Relaxed surfaces of CdSiSb2 (I-42d)

Miller indices refer to the conventional cell with roughly a = 6.4 Å, c = 12.2 Å. A slab's termination, or an adsorbate's site, needn't be the most stable one. Unless it was free, the lattice is the bulk crystal's, which may come from another functional.

A (114) slab (10 Cd, 20 Sb and 10 Si atoms), relaxed in r2SCAN+rVV10 with the first 16 atoms held:
40
Lattice="8.9356 0 0 4.4678 10.7588 0 0 0 25.7213" pbc="T T F"
Sb 9.065 9.472 10.923
Si 4.468 6.675 10.994
Cd 8.936 6.675 10.994
Sb 4.339 9.258 11.066
Sb 2.105 2.237 12.167
Cd 6.702 10.199 12.239
Si 11.17 10.199 12.239
Sb 6.831 2.023 12.31
Sb 4.597 5.761 13.411
Cd 4.468 2.964 13.483
Si 8.936 2.964 13.483
Sb 8.807 5.547 13.555
Si 6.702 6.488 14.727
Cd 11.17 6.488 14.727
Sb 11.041 9.285 14.655
Sb 6.831 9.071 14.799
Sb 10.362 9.653 6.691
Sb 7.371 9.559 6.868
Cd 12.092 7.822 7.92
Sb 9.279 2.56 8.025
Si 5.857 7.844 7.999
Sb 4.363 2.412 8.339
Cd 5.019 10.639 8.672
Si 9.109 10.664 8.661
Cd 6.936 2.829 9.578
Sb 6.554 6.009 9.611
Si 2.256 3.103 9.703
Sb 11.301 5.745 9.764
Sb 9.068 2.04 15.922
Sb 4.12 1.81 16.018
Cd 4.474 9.993 16.013
Si 8.971 10.004 15.995
Cd 6.543 2.894 16.687
Sb 6.308 5.675 17.185
Sb 10.946 5.072 17.273
Si 2.11 2.466 17.593
Si 3.919 6.625 17.638
Cd 8.796 6.822 17.911
Sb 12.483 8.962 18.494
Sb 9.621 9.378 18.462
